Relaxed structures from a DFT study of an N vacancy near the interface of Si3N4 on Si(001)

They can include metastable forms and reference structures, such as a clean host or a free molecule. Learned potentials proposed many of the starting structures, and made any amorphous part.

A periodic cell (H18N71Si163, charge -1), relaxed in r2SCAN:
252
Lattice="11.5491 0 0 0 11.5491 0 0.5542 0.4135 28.1478" pbc="T T T"
N 6.872 3.528 0.047
Si 6.57 8.933 0.049
N 11.403 5.057 0.08
H 0.079 6.034 0.23
N 6.591 10.61 0.213
N 4.036 3.938 0.478
N 4.149 0.155 0.671
Si 9.725 0.452 0.815
Si 9.926 4.569 0.966
Si 9.721 8.46 0.974
Si 2.473 3.465 1.157
Si 5.641 3.784 1.22
Si 2.818 7.715 1.346
Si 2.526 11.498 1.291
Si 5.654 11.374 1.479
Si 5.215 7.818 1.556
Si 9.981 2.372 2.217
Si 2.122 5.656 2.356
Si 9.772 6.384 2.383
Si 5.884 5.792 2.518
Si 9.634 10.193 2.497
Si 5.997 1.903 2.588
Si 2.151 9.613 2.612
Si 2.269 1.809 2.723
Si 5.722 9.635 2.975
Si 8.045 2.154 3.726
Si 0.182 6.045 3.712
Si 0.202 2.146 3.8
Si 7.875 6.038 3.777
Si 0.09 9.862 3.791
Si 3.966 5.758 3.898
Si 7.835 9.826 3.974
Si 4.152 1.921 4.067
Si 3.836 9.713 4.246
Si 0.183 4.101 5.123
Si 7.933 4.066 5.122
Si 0.166 0.215 5.2
Si 7.899 0.26 5.23
Si 0.165 7.908 5.16
Si 4.05 3.915 5.311
Si 3.949 7.679 5.336
Si 7.86 7.866 5.257
Si 4.008 0.111 5.502
Si 9.828 4.049 6.525
Si 9.812 0.17 6.607
Si 2.066 4.019 6.57
Si 6.025 4.02 6.567
Si 2.022 7.829 6.625
Si 5.934 7.823 6.609
Si 9.811 7.84 6.57
Si 2.015 0.192 6.692
Si 6.018 0.175 6.69
Si 9.814 2.14 7.922
Si 9.815 5.933 7.949
Si 2.042 2.142 7.99
Si 5.98 2.136 7.985
Si 2.059 5.916 7.966
Si 5.972 5.918 7.967
Si 5.977 9.744 7.978
Si 2.073 9.756 7.975
Si 9.809 9.757 7.955
Si 4.011 2.144 9.299
Si 7.912 2.14 9.322
Si 4.012 5.944 9.29
Si 7.89 5.936 9.32
Si 11.719 5.916 9.338
Si 7.889 9.729 9.343
Si 11.724 9.734 9.348
Si 4.023 9.764 9.307
Si 11.691 2.14 9.351
Si 4.021 0.174 10.597
Si 7.896 0.172 10.604
Si 11.724 0.163 10.62
Si 11.723 4.05 10.742
Si 4.002 4.06 10.685
Si 7.885 4.055 10.72
Si 4.019 7.836 10.697
Si 7.878 7.809 10.741
Si 11.74 7.805 10.736
Si 5.955 0.212 11.922
Si 2.107 0.194 11.957
Si 5.918 4.076 12.045
Si 9.81 11.659 11.958
Si 2.114 4.071 12.1
Si 9.808 4.064 12.087
Si 2.123 7.821 12.119
Si 5.921 7.819 12.097
Si 9.814 7.77 12.092
Si 9.827 2.048 13.251
Si 5.888 2.116 13.31
Si 9.815 9.739 13.336
Si 2.076 9.844 13.328
Si 5.98 9.857 13.275
Si 2.151 2.093 13.351
Si 2.146 5.925 13.602
Si 5.885 5.907 13.558
Si 9.819 5.915 13.581
Si 7.875 2.01 14.5
Si 11.736 2.016 14.595
Si 7.885 9.708 14.649
Si 4.047 10.014 14.568
Si 11.711 9.77 14.716
Si 4.029 2.19 14.786
Si 7.83 5.846 14.896
Si 11.769 5.92 14.99
Si 4.029 5.918 15.115
Si 7.889 11.693 15.866
Si 7.909 3.746 16.027
Si 4.114 8.215 15.971
Si 11.645 11.718 16.023
Si 4.015 0.276 16.116
Si 11.734 3.785 16.098
Si 7.783 7.854 16.14
Si 11.835 7.973 16.254
Si 4.012 3.803 16.571
H 9.606 9.776 17.143
Si 9.682 0.669 17.282
Si 9.812 3.152 17.28
Si 9.738 8.289 17.33
Si 6.07 11.688 17.305
Si 5.913 8.528 17.446
Si 2.353 8.683 17.401
Si 1.993 11.785 17.406
Si 6.225 3.229 17.567
Si 1.819 3.305 17.741
N 6.091 10.136 18.129
N 6.407 1.551 18.306
N 2.097 10.245 18.263
N 1.619 1.638 18.477
N 2.768 7.448 18.554
N 5.655 7.389 18.725
H 6.398 6.704 18.831
N 9.822 4.005 18.862
N 6.691 4.367 18.855
N 1.34 4.513 18.949
H 11.593 7.179 18.921
H 6.76 10.107 18.907
N 4.005 5.12 19.381
Si 4.185 6.842 19.401
Si 9.916 11.144 19.41
N 11.124 9.878 19.459
Si 8.233 4.08 19.647
Si 1.363 7.335 19.561
Si 9.808 8.709 19.645
Si 11.336 4.241 19.774
Si 1.242 10.147 19.808
Si 0.778 1.361 20.052
Si 6.421 1.659 20.065
Si 5.366 4.272 20.053
N 8.738 10.072 20.139
N 10.66 0.868 20.215
Si 2.488 4.885 20.259
H 10.039 1.651 20.389
N 5.042 2.649 20.378
N 7.805 2.629 20.558
N 1.646 8.732 20.569
N 0.492 2.912 20.664
N 1.77 6.327 20.826
N 1.59 11.539 20.806
H 3.995 10.23 20.86
N 9.286 7.763 21.016
N 8.397 5.043 21.079
N 4.187 7.155 21.182
N 6.007 0.535 21.303
N 10.958 5.058 21.286
H 6.058 8.606 21.265
N 5.787 5.042 21.549
H 6.564 5.689 21.502
Si 2.613 7.718 21.54
Si 8.328 9.232 21.631
Si 9.594 6.14 21.694
N 3.119 4.341 21.792
N 6.611 9.259 21.819
N 3.989 10.383 21.869
Si 5.02 1.966 22.029
Si 8.247 3.566 21.977
Si 11.254 3.465 22.066
Si 4.33 5.648 22.178
Si 5.691 10.678 22.248
Si 2.688 11.489 22.218
N 3.266 1.547 22.354
N 9.761 2.778 22.392
H 11.642 8.73 22.493
Si 2.593 3.05 22.845
H 10.973 11.583 22.84
N 11.334 7.958 23.074
N 2.434 8.068 23.125
N 0.872 3.021 23.221
N 8.966 9.573 23.255
N 9.296 6.432 23.423
N 7.967 3.842 23.707
Si 9.833 8.109 23.833
N 2.069 10.847 23.794
Si 9.069 2.445 23.923
N 4.272 5.905 23.886
Si 1.142 7.394 23.945
N 10.838 11.568 23.851
N 8.111 1.03 23.964
N 5.904 11.027 23.993
N 1.43 5.749 24.08
H 4.483 7.992 24.203
Si 9.151 11.147 24.222
Si 2.662 9.262 24.306
N 3.214 3.446 24.376
Si 6.382 1.118 24.546
H 0.663 5.234 24.501
Si 8.393 5.352 24.476
Si 2.9 5.13 24.727
N 4.309 8.871 24.677
Si 11.994 2.742 24.841
Si 0.78 11.55 24.781
N 7.052 6.331 24.89
Si 5.52 5.636 25.02
N 10.28 2.548 25.06
Si 4.596 2.693 25.171
N 1.42 8.417 25.335
Si 5.515 9.889 25.255
N 1.287 1.488 25.571
N 10.105 8.403 25.562
N 5.285 4.145 25.818
N 11.96 4.095 25.898
N 8.812 10.854 25.902
N 9.114 4.904 26.014
Si 10.316 3.749 26.241
N 11.908 10.704 26.157
N 6.563 0.968 26.325
N 6.992 8.869 26.294
Si 11.674 9.027 26.262
Si 6.76 7.107 26.439
Si 8.826 9.232 26.362
N 3.915 1.756 26.474
N 2.84 5.294 26.473
N 5.188 6.532 26.566
N 4.723 10.581 26.569
Si 2.281 1.722 26.998
H 4.015 10.003 27.001
Si 5.019 0.618 27.104
Si 4.464 5.062 27.074
Si 7.998 11.925 27.095
Si 1.423 4.587 27.157
H 10.266 3.273 27.625
Si 8.574 5.094 27.677
N 7.769 6.588 27.695
Si 11.996 11.06 27.838
N 9.036 1.334 27.945
N 2.011 3.198 27.984
N 11.612 9.234 28.037
N 2.017 11.88 28.049
H 7.773 2.975 28.137
H 8.381 7.31 28.068
H 2.982 8.315 28.067
N 8.855 8.982 28.073

A periodic cell (H18N71Si163, charge +1), relaxed in r2SCAN:
252
Lattice="11.5491 0 0 0 11.5491 0 0.5542 0.4135 28.1478" pbc="T T T"
N 6.879 3.536 0.02
N 11.43 4.99 0.097
Si 6.583 8.934 0.095
N 6.59 10.621 0.219
H 0.176 5.934 0.316
N 4.066 3.874 0.435
N 4.171 0.276 0.546
Si 9.832 0.42 0.901
Si 9.732 8.471 0.935
Si 9.946 4.543 0.981
Si 2.506 3.433 1.127
Si 5.655 3.793 1.212
Si 2.56 11.523 1.208
Si 2.821 7.713 1.317
Si 5.615 11.434 1.455
Si 5.214 7.824 1.572
Si 9.994 2.375 2.255
Si 2.144 5.648 2.333
Si 9.773 6.386 2.357
Si 5.892 5.797 2.517
Si 9.645 10.162 2.503
Si 6.004 1.93 2.599
Si 2.175 9.636 2.555
Si 2.266 1.795 2.697
Si 5.695 9.679 2.952
Si 8.049 2.157 3.743
Si 0.196 6.053 3.689
Si 0.22 2.152 3.815
Si 7.884 6.045 3.769
Si 0.118 9.87 3.772
Si 3.969 5.763 3.892
Si 7.817 9.848 3.957
Si 4.141 1.926 4.058
Si 3.82 9.726 4.236
Si 0.192 4.117 5.121
Si 7.938 4.079 5.125
Si 0.177 7.915 5.144
Si 0.169 0.215 5.201
Si 7.898 0.265 5.237
Si 7.852 7.881 5.241
Si 4.045 3.922 5.309
Si 3.943 7.689 5.327
Si 4.002 0.118 5.5
Si 9.834 4.059 6.525
Si 9.814 0.174 6.609
Si 2.065 4.034 6.577
Si 6.022 4.028 6.562
Si 2.02 7.836 6.626
Si 5.929 7.834 6.601
Si 9.811 7.857 6.551
Si 2.012 0.198 6.699
Si 6.011 0.181 6.689
Si 9.813 2.149 7.922
Si 9.812 5.95 7.942
Si 5.977 2.144 7.983
Si 2.035 2.151 7.993
Si 2.053 5.929 7.978
Si 5.966 5.928 7.962
Si 2.065 9.762 7.983
Si 5.971 9.75 7.977
Si 9.806 9.762 7.956
Si 7.908 2.148 9.32
Si 4.007 2.153 9.297
Si 7.885 5.947 9.316
Si 11.706 5.931 9.35
Si 4.01 5.956 9.294
Si 7.882 9.735 9.343
Si 4.018 9.77 9.31
Si 11.683 2.149 9.357
Si 11.714 9.741 9.36
Si 4.014 0.183 10.595
Si 7.888 0.181 10.604
Si 11.711 0.173 10.632
Si 3.997 4.067 10.685
Si 7.877 4.065 10.718
Si 4.014 7.845 10.706
Si 7.868 7.817 10.745
Si 11.709 4.059 10.752
Si 11.72 7.817 10.759
Si 5.946 0.222 11.923
Si 2.101 0.204 11.957
Si 5.912 4.084 12.048
Si 9.792 11.67 11.971
Si 2.11 4.079 12.099
Si 9.79 4.069 12.1
Si 2.117 7.831 12.126
Si 5.915 7.829 12.108
Si 9.787 7.784 12.12
Si 5.878 2.124 13.315
Si 9.797 2.055 13.273
Si 2.073 9.857 13.331
Si 5.972 9.873 13.282
Si 2.143 2.102 13.353
Si 9.786 9.761 13.364
Si 2.139 5.93 13.603
Si 5.877 5.912 13.565
Si 9.793 5.915 13.603
Si 7.844 2.013 14.537
Si 11.724 2.024 14.59
Si 4.043 10.024 14.577
Si 7.852 9.747 14.69
Si 11.707 9.781 14.711
Si 4.022 2.19 14.792
Si 7.8 5.84 14.932
Si 11.761 5.925 14.986
Si 4.022 5.927 15.119
Si 7.833 11.725 15.949
Si 4.121 8.223 15.978
Si 11.645 11.727 16.017
Si 4.013 0.282 16.134
Si 7.848 3.731 16.088
Si 11.712 3.793 16.093
Si 7.763 7.867 16.151
Si 11.846 7.98 16.239
Si 3.989 3.803 16.571
H 9.621 9.795 17.124
Si 9.689 0.687 17.277
Si 9.789 3.154 17.273
Si 9.745 8.304 17.285
Si 2.359 8.69 17.397
Si 6.012 11.703 17.424
Si 1.991 11.794 17.401
Si 5.905 8.532 17.474
Si 6.15 3.202 17.664
Si 1.805 3.313 17.726
N 6.065 10.129 18.204
N 2.116 10.257 18.267
N 6.238 1.54 18.517
N 1.625 1.645 18.488
N 2.768 7.449 18.558
H 6.37 6.65 18.789
N 5.659 7.377 18.753
N 9.798 3.994 18.868
N 6.639 4.338 18.948
N 1.336 4.537 18.93
H 11.575 7.207 18.912
H 6.822 10.092 18.899
N 4.014 5.116 19.446
Si 4.177 6.848 19.41
N 11.142 9.9 19.449
Si 9.941 11.167 19.385
Si 1.351 7.352 19.544
Si 9.835 8.717 19.582
Si 8.219 4.065 19.66
Si 11.328 4.256 19.737
Si 1.257 10.162 19.798
Si 0.788 1.375 20.054
N 8.748 10.082 20.076
Si 5.368 4.323 20.194
N 10.676 0.863 20.253
Si 6.381 1.709 20.283
Si 2.463 4.905 20.258
H 10.057 1.651 20.411
N 7.81 2.625 20.618
N 0.504 2.938 20.649
N 1.637 8.747 20.566
N 5.079 2.741 20.746
N 1.738 6.342 20.818
N 1.611 11.547 20.827
H 4.051 10.182 20.949
N 9.283 7.764 20.955
N 8.381 5.053 21.074
H 6.099 8.755 21.069
N 10.946 5.083 21.244
N 4.155 7.19 21.192
Si 2.573 7.725 21.533
Si 8.352 9.231 21.539
H 6.493 5.843 21.598
Si 9.586 6.153 21.649
N 6.003 0.674 21.688
N 5.782 5.126 21.676
N 6.635 9.306 21.741
N 3.074 4.392 21.819
N 4.029 10.415 21.943
Si 11.24 3.512 22.023
Si 8.28 3.599 21.983
Si 4.275 5.719 22.212
Si 2.684 11.488 22.241
Si 4.878 1.941 22.292
N 3.168 1.587 22.429
N 9.776 2.808 22.365
H 11.592 8.731 22.435
Si 5.724 10.642 22.359
H 11.186 11.556 22.719
Si 2.47 3.132 22.835
N 11.303 7.95 23.014
N 2.403 8.07 23.122
N 0.793 3.059 23.206
N 9.013 9.541 23.16
N 9.28 6.403 23.395
N 8.326 0.875 23.746
N 7.955 3.774 23.704
N 11.018 11.511 23.726
Si 9.813 8.064 23.783
N 2.152 10.836 23.833
Si 9.108 2.407 23.87
N 4.21 5.956 23.92
Si 1.085 7.43 23.925
Si 9.398 11.044 24.023
N 1.336 5.796 24.12
N 6.064 10.75 24.113
H 4.369 7.846 24.329
Si 2.65 9.235 24.322
N 3.027 3.546 24.381
Si 8.387 5.306 24.462
H 0.58 5.278 24.559
Si 2.814 5.215 24.75
Si 11.981 2.737 24.826
N 4.247 8.759 24.764
Si 0.857 11.538 24.774
Si 7.156 11.833 24.82
Si 4.479 2.779 24.901
N 7.05 6.292 24.871
Si 5.506 5.614 24.991
N 10.269 2.478 25.057
N 1.357 8.457 25.31
Si 5.497 9.67 25.366
N 1.319 1.487 25.5
N 10.053 8.456 25.503
N 5.265 4.086 25.709
N 8.598 10.86 25.677
N 11.937 4.054 25.913
N 9.12 4.872 25.99
N 11.808 10.756 26.133
N 3.976 1.696 26.187
Si 10.295 3.694 26.239
Si 11.627 9.063 26.245
N 6.67 1.01 26.282
N 6.944 8.799 26.283
Si 8.732 9.219 26.285
Si 6.779 7.025 26.448
N 2.831 5.316 26.486
N 5.218 6.446 26.572
N 4.778 10.564 26.586
Si 2.361 1.704 26.876
Si 5.056 0.649 26.978
Si 4.462 4.981 27.035
H 4.062 10.079 27.112
Si 8.048 0.404 27.219
Si 1.435 4.54 27.152
H 10.202 3.221 27.615
Si 8.619 5.073 27.674
N 7.832 6.581 27.682
Si 12.043 11.073 27.822
N 9.201 1.26 27.933
N 2.11 3.143 27.898
N 2.097 11.857 27.924
H 8.438 7.31 28.038
H 3.015 8.314 28.028
N 8.864 9.051 27.992
N 11.625 9.248 28.006
H 7.758 2.983 28.116

A periodic cell (H18N71Si163, net moment 1 μB), relaxed in r2SCAN:
252
Lattice="11.5491 0 0 0 11.5491 0 0.5542 0.4135 28.1478" pbc="T T T"
N 6.879 3.525 0.04
N 11.415 5.038 0.082
Si 6.569 8.933 0.068
N 6.586 10.613 0.208
H 0.119 6.002 0.263
N 4.049 3.914 0.464
N 4.151 0.191 0.653
Si 9.74 0.448 0.832
Si 9.934 4.564 0.97
Si 9.724 8.458 0.977
Si 2.486 3.453 1.15
Si 5.651 3.783 1.22
Si 2.816 7.715 1.34
Si 2.528 11.505 1.279
Si 5.65 11.39 1.477
Si 5.211 7.817 1.562
Si 9.982 2.373 2.226
Si 2.13 5.652 2.35
Si 9.776 6.383 2.381
Si 5.887 5.791 2.517
Si 9.636 10.189 2.498
Si 6.002 1.909 2.594
Si 2.154 9.617 2.6
Si 2.266 1.807 2.721
Si 5.717 9.645 2.969
Si 8.048 2.156 3.732
Si 0.188 6.045 3.708
Si 0.204 2.149 3.804
Si 7.878 6.039 3.775
Si 0.095 9.867 3.787
Si 3.969 5.758 3.895
Si 7.831 9.833 3.971
Si 4.151 1.923 4.065
Si 3.833 9.717 4.242
Si 0.186 4.105 5.124
Si 7.936 4.07 5.123
Si 0.167 0.217 5.201
Si 7.9 0.262 5.232
Si 0.169 7.911 5.155
Si 4.05 3.917 5.31
Si 3.949 7.682 5.331
Si 7.859 7.87 5.252
Si 4.008 0.113 5.501
Si 9.831 4.053 6.526
Si 9.813 0.172 6.608
Si 2.068 4.024 6.57
Si 6.025 4.023 6.565
Si 2.023 7.832 6.622
Si 5.934 7.827 6.604
Si 9.813 7.845 6.563
Si 2.016 0.195 6.692
Si 6.017 0.178 6.689
Si 9.815 2.143 7.921
Si 9.816 5.939 7.946
Si 2.042 2.145 7.989
Si 5.981 2.139 7.983
Si 2.06 5.921 7.965
Si 5.972 5.922 7.963
Si 5.977 9.747 7.975
Si 2.073 9.758 7.973
Si 9.811 9.758 7.953
Si 4.011 2.148 9.297
Si 7.913 2.143 9.319
Si 11.691 2.144 9.35
Si 4.013 5.949 9.288
Si 7.89 5.941 9.316
Si 11.719 5.922 9.337
Si 7.889 9.731 9.339
Si 11.724 9.736 9.347
Si 4.024 9.767 9.304
Si 4.021 0.177 10.593
Si 7.896 0.175 10.6
Si 11.724 0.165 10.618
Si 4.002 4.064 10.681
Si 7.885 4.06 10.716
Si 11.724 4.055 10.74
Si 4.019 7.84 10.696
Si 7.878 7.812 10.739
Si 11.74 7.809 10.738
Si 5.955 0.214 11.918
Si 2.107 0.197 11.953
Si 5.918 4.08 12.04
Si 9.809 11.661 11.954
Si 2.115 4.076 12.097
Si 9.807 4.069 12.083
Si 2.126 7.826 12.119
Si 5.921 7.823 12.095
Si 9.812 7.775 12.092
Si 9.827 2.052 13.244
Si 2.152 2.097 13.346
Si 5.888 2.119 13.304
Si 9.812 9.745 13.336
Si 2.079 9.849 13.328
Si 5.98 9.862 13.273
Si 2.147 5.929 13.6
Si 5.885 5.91 13.554
Si 9.817 5.918 13.58
Si 7.875 2.013 14.493
Si 11.736 2.02 14.587
Si 7.881 9.714 14.65
Si 4.05 10.019 14.57
Si 11.712 9.774 14.711
Si 4.03 2.187 14.78
Si 7.825 5.851 14.896
Si 11.768 5.925 14.986
Si 4.031 5.923 15.113
Si 7.889 11.702 15.867
Si 7.91 3.746 16.023
Si 4.113 8.22 15.973
Si 11.652 11.723 16.015
Si 4.021 0.281 16.123
Si 11.73 3.789 16.091
Si 7.776 7.858 16.139
Si 11.833 7.978 16.249
Si 4.009 3.8 16.56
H 9.603 9.784 17.143
Si 9.689 0.675 17.271
Si 9.81 3.153 17.274
Si 9.734 8.295 17.319
Si 6.077 11.694 17.317
Si 5.911 8.539 17.448
Si 2.347 8.69 17.395
Si 1.995 11.79 17.404
Si 6.225 3.223 17.564
Si 1.813 3.307 17.731
N 6.104 10.145 18.141
N 6.414 1.544 18.344
N 2.098 10.251 18.264
N 1.62 1.642 18.482
N 2.762 7.462 18.558
N 5.652 7.416 18.746
N 9.812 4.003 18.864
N 6.687 4.37 18.854
N 1.333 4.52 18.94
H 6.413 6.759 18.888
H 11.583 7.192 18.924
H 6.824 10.109 18.873
N 3.997 5.142 19.376
Si 4.177 6.864 19.4
Si 9.921 11.155 19.394
N 11.122 9.885 19.454
Si 8.229 4.101 19.644
Si 1.355 7.346 19.56
Si 9.804 8.719 19.63
Si 11.331 4.248 19.764
Si 1.237 10.146 19.8
Si 0.771 1.369 20.047
Si 5.357 4.306 20.03
Si 6.429 1.698 20.093
N 8.736 10.09 20.125
N 10.656 0.874 20.219
Si 2.476 4.898 20.243
N 5.007 2.675 20.332
H 10.038 1.66 20.384
N 7.784 2.663 20.587
N 1.643 8.74 20.577
N 0.49 2.922 20.664
N 1.758 6.332 20.824
N 1.577 11.537 20.805
H 4.005 10.223 20.883
N 9.282 7.783 21.011
N 8.391 5.071 21.073
H 6.086 8.737 21.146
N 4.178 7.157 21.187
N 10.95 5.07 21.275
N 5.948 0.646 21.431
H 6.562 5.652 21.531
Si 2.601 7.715 21.543
N 5.771 5.018 21.558
Si 8.338 9.257 21.622
Si 9.596 6.164 21.688
N 3.106 4.339 21.778
N 6.615 9.325 21.791
Si 4.805 1.951 21.878
N 3.99 10.411 21.886
Si 8.27 3.603 21.978
Si 11.245 3.485 22.055
Si 4.32 5.655 22.175
Si 2.641 11.46 22.222
N 3.179 1.556 22.34
Si 5.679 10.693 22.306
N 9.758 2.792 22.385
H 11.634 8.73 22.488
Si 2.535 3.088 22.844
H 10.977 11.577 22.829
N 11.327 7.957 23.069
N 2.43 8.067 23.129
N 0.84 3.045 23.226
N 8.965 9.571 23.252
N 9.293 6.431 23.419
N 7.951 3.836 23.697
Si 9.83 8.104 23.834
N 2.066 10.837 23.798
N 10.845 11.563 23.84
N 8.132 1.01 23.942
Si 9.068 2.445 23.913
N 4.266 5.905 23.883
Si 1.132 7.397 23.946
N 5.939 10.98 24.038
N 1.418 5.752 24.085
H 4.471 7.972 24.216
Si 9.171 11.127 24.22
Si 2.662 9.25 24.32
N 3.194 3.458 24.358
H 0.657 5.239 24.523
Si 8.39 5.351 24.475
Si 6.467 1.034 24.59
Si 2.89 5.144 24.729
N 4.309 8.855 24.69
Si 11.976 2.739 24.843
Si 0.776 11.544 24.781
N 7.05 6.33 24.88
Si 5.521 5.63 25.011
N 10.266 2.54 25.06
Si 4.59 2.705 25.109
N 1.413 8.417 25.337
Si 5.533 9.833 25.297
N 1.289 1.486 25.546
N 10.099 8.403 25.56
N 5.293 4.124 25.788
N 11.953 4.085 25.903
N 8.803 10.848 25.895
N 9.111 4.901 26.005
Si 10.307 3.743 26.246
N 11.897 10.705 26.156
N 6.575 0.984 26.335
N 6.983 8.857 26.289
Si 11.668 9.027 26.268
N 3.934 1.719 26.382
Si 6.762 7.092 26.44
Si 8.82 9.226 26.364
N 2.846 5.285 26.468
N 5.194 6.506 26.559
N 4.74 10.564 26.588
Si 2.301 1.71 26.962
H 4.035 9.998 27.042
Si 5.024 0.612 27.095
Si 4.47 5.035 27.065
Si 8.015 11.92 27.111
Si 1.43 4.57 27.156
H 10.243 3.256 27.621
Si 8.583 5.091 27.679
N 7.778 6.585 27.689
Si 12.005 11.061 27.839
N 9.058 1.325 27.947
N 2.046 3.176 27.955
N 11.611 9.234 28.036
N 2.038 11.874 28.017
H 7.783 2.974 28.14
H 8.38 7.31 28.071
H 2.99 8.314 28.057
N 8.851 8.984 28.072
